Relaxed structures: Fm-3m Mg2Sn(111) on P63/mmc MoTe2(0001)

4 cells of Mg2Sn(111) on 7 of MoTe2(0001), with [1-10] along [5-4-10]; the film is strained by −1.5% and −1.5% in the plane and +0.8% along its normal. The learned potential PET-MAD placed the film on the substrate, for up to three pairs of terminations. DFT then relaxed up to 6 Å on each side of the interface, with the rest of the substrate held and the rest of the film rigid, and the same atoms of each slab alone.

The interface (48 Mg, 28 Mo, 24 Sn and 56 Te atoms), relaxed in r2SCAN+rVV10:
156
Lattice="-1.7729 9.2123 0 -7.0916 -6.1415 0 0 0 64" pbc="T T F"
Te -7.097 -2.047 7.466
Te -3.551 -2.047 7.466
Te -5.324 1.024 7.466
Te -1.778 1.024 7.466
Te -7.097 4.094 7.466
Te -3.551 4.094 7.466
Te -1.778 7.165 7.466
Mo -7.099 -4.094 9.256
Mo -5.326 -1.023 9.256
Mo -1.78 -1.023 9.256
Mo -7.099 2.048 9.256
Mo -3.553 2.048 9.256
Mo -5.326 5.119 9.256
Mo -1.78 5.119 9.256
Te -7.098 -2.047 11.05
Te -3.552 -2.047 11.05
Te -5.325 1.023 11.05
Te -1.779 1.023 11.05
Te -7.098 4.094 11.05
Te -3.552 4.094 11.05
Te -1.779 7.165 11.05
Te -7.092 -4.094 14.528
Te -5.319 -1.024 14.528
Te -1.773 -1.024 14.528
Te -7.092 2.047 14.528
Te -3.546 2.047 14.528
Te -5.319 5.118 14.528
Te -1.773 5.118 14.528
Mo -7.092 -2.047 16.323
Mo -3.546 -2.047 16.323
Mo -5.319 1.024 16.323
Mo -1.773 1.024 16.323
Mo -7.092 4.094 16.323
Mo -3.546 4.094 16.323
Mo -1.773 7.165 16.323
Te -7.092 -4.094 18.119
Te -5.319 -1.024 18.119
Te -1.773 -1.024 18.119
Te -7.092 2.047 18.119
Te -3.546 2.047 18.119
Te -5.319 5.118 18.119
Te -1.773 5.118 18.119
Te -7.092 -2.047 21.648
Te -3.546 -2.047 21.648
Te -5.319 1.024 21.648
Te -1.773 1.024 21.648
Te -7.092 4.094 21.648
Te -3.546 4.094 21.648
Te -1.773 7.165 21.648
Mo -7.092 -4.094 23.443
Mo -5.319 -1.024 23.443
Mo -1.773 -1.024 23.443
Mo -7.092 2.047 23.443
Mo -3.546 2.047 23.443
Mo -5.319 5.118 23.443
Mo -1.773 5.118 23.443
Te -7.092 -2.047 25.238
Te -3.546 -2.047 25.238
Te -5.319 1.024 25.238
Te -1.773 1.024 25.238
Te -7.092 4.094 25.238
Te -3.546 4.094 25.238
Te -1.773 7.165 25.238
Te -7.096 -4.103 28.711
Te -5.323 -1.024 28.716
Te -1.776 -1.034 28.699
Te -3.558 2.048 28.744
Te -7.089 2.059 28.715
Te -5.304 5.112 28.725
Te -1.763 5.1 28.723
Mo -7.078 -2.069 30.517
Mo -3.55 -2.053 30.504
Mo -5.342 1.011 30.527
Mo -1.772 0.999 30.508
Mo -7.096 4.114 30.513
Mo -3.533 4.103 30.542
Mo -1.769 7.159 30.492
Te -7.11 -4.123 32.314
Te -5.316 -1.031 32.326
Te -1.766 -1.05 32.278
Te -3.553 2.025 32.296
Te -7.124 2.077 32.294
Te -5.309 5.135 32.32
Te -1.731 5.128 32.31
Mg -7.459 -1.357 35.197
Mg -3.86 1.708 35.247
Mg -8.283 3.226 35.219
Mg -4.788 6.265 35.215
Sn -5.676 -3.419 36.102
Sn -2.097 -0.372 36.094
Sn -6.522 1.154 36.126
Sn -3.007 4.248 36.149
Mg -4.759 -0.887 37.144
Mg -1.229 2.192 37.143
Mg -5.669 3.728 37.147
Mg -2.105 6.796 37.141
Mg -5.653 -3.419 39.048
Mg -2.103 -0.348 39.046
Mg -6.532 1.176 39.056
Mg -2.995 4.256 39.062
Sn -4.767 -0.874 40.098
Sn -1.222 2.197 40.098
Sn -5.654 3.733 40.098
Sn -2.108 6.803 40.098
Mg -7.428 -1.385 41.089
Mg -3.883 1.685 41.089
Mg -8.315 3.221 41.089
Mg -4.769 6.292 41.089
Mg -4.768 -0.873 43.028
Mg -1.222 2.198 43.028
Mg -5.654 3.733 43.028
Mg -2.108 6.804 43.028
Sn -7.427 -1.385 44.02
Sn -3.881 1.685 44.02
Sn -8.313 3.221 44.02
Sn -4.767 6.292 44.02
Mg -5.656 -3.433 45.011
Mg -2.11 -0.362 45.011
Mg -6.542 1.174 45.011
Mg -2.996 4.244 45.011
Mg -7.427 -1.385 46.95
Mg -3.881 1.686 46.95
Mg -8.314 3.221 46.95
Mg -4.768 6.292 46.95
Sn -5.654 -3.433 47.942
Sn -2.108 -0.362 47.942
Sn -6.54 1.174 47.942
Sn -2.994 4.244 47.942
Mg -4.769 -0.874 48.932
Mg -1.223 2.197 48.932
Mg -5.656 3.733 48.932
Mg -2.11 6.803 48.932
Mg -5.654 -3.432 50.871
Mg -2.108 -0.361 50.871
Mg -6.541 1.174 50.871
Mg -2.995 4.245 50.871
Sn -4.767 -0.874 51.864
Sn -1.222 2.197 51.864
Sn -5.654 3.733 51.864
Sn -2.108 6.803 51.864
Mg -7.426 -1.387 52.878
Mg -3.88 1.684 52.878
Mg -8.312 3.22 52.878
Mg -4.766 6.29 52.878
Mg -4.766 -0.876 54.756
Mg -1.22 2.195 54.756
Mg -5.653 3.731 54.756
Mg -2.107 6.802 54.756
Sn -7.427 -1.388 55.851
Sn -3.882 1.682 55.851
Sn -8.314 3.218 55.851
Sn -4.768 6.289 55.851
Mg -5.654 -3.434 56.548
Mg -2.108 -0.364 56.548
Mg -6.54 1.172 56.548
Mg -2.995 4.243 56.548

The strained slab of Fm-3m Mg2Sn(111) alone (48 Mg and 24 Sn atoms), relaxed in r2SCAN+rVV10:
72
Lattice="-1.7729 9.2123 0 -7.0916 -6.1415 0 0 0 34.56" pbc="T T F"
Mg -7.433 -1.378 6.713
Mg -3.886 1.692 6.713
Mg -8.318 3.229 6.71
Mg -4.774 6.3 6.712
Sn -5.659 -3.425 7.411
Sn -2.114 -0.355 7.414
Sn -6.547 1.181 7.41
Sn -3 4.25 7.411
Mg -4.771 -0.867 8.504
Mg -1.224 2.203 8.505
Mg -5.656 3.738 8.503
Mg -2.11 6.81 8.504
Mg -5.651 -3.424 10.38
Mg -2.106 -0.354 10.381
Mg -6.539 1.182 10.38
Mg -2.993 4.253 10.38
Sn -4.768 -0.865 11.401
Sn -1.222 2.206 11.401
Sn -5.654 3.741 11.401
Sn -2.108 6.812 11.401
Mg -7.429 -1.377 12.391
Mg -3.883 1.694 12.391
Mg -8.315 3.229 12.391
Mg -4.769 6.3 12.391
Mg -4.768 -0.864 14.33
Mg -1.222 2.207 14.33
Mg -5.654 3.742 14.33
Mg -2.109 6.813 14.33
Sn -7.427 -1.377 15.323
Sn -3.881 1.694 15.323
Sn -8.313 3.23 15.323
Sn -4.768 6.3 15.323
Mg -5.656 -3.424 16.313
Mg -2.11 -0.353 16.313
Mg -6.542 1.182 16.313
Mg -2.996 4.253 16.313
Mg -7.427 -1.376 18.252
Mg -3.882 1.695 18.252
Mg -8.314 3.23 18.252
Mg -4.768 6.301 18.252
Sn -5.654 -3.424 19.244
Sn -2.108 -0.353 19.244
Sn -6.54 1.182 19.244
Sn -2.995 4.253 19.244
Mg -4.769 -0.865 20.235
Mg -1.224 2.206 20.235
Mg -5.656 3.741 20.235
Mg -2.11 6.812 20.235
Mg -5.654 -3.423 22.174
Mg -2.109 -0.352 22.174
Mg -6.541 1.183 22.174
Mg -2.995 4.254 22.174
Sn -4.768 -0.865 23.166
Sn -1.222 2.206 23.166
Sn -5.654 3.741 23.166
Sn -2.108 6.812 23.166
Mg -7.426 -1.378 24.181
Mg -3.88 1.693 24.181
Mg -8.312 3.228 24.181
Mg -4.767 6.299 24.181
Mg -4.766 -0.867 26.059
Mg -1.221 2.204 26.059
Mg -5.653 3.739 26.059
Mg -2.107 6.81 26.059
Sn -7.428 -1.38 27.154
Sn -3.882 1.691 27.154
Sn -8.314 3.226 27.154
Sn -4.768 6.297 27.154
Mg -5.654 -3.426 27.85
Mg -2.108 -0.355 27.85
Mg -6.541 1.181 27.85
Mg -2.995 4.251 27.85
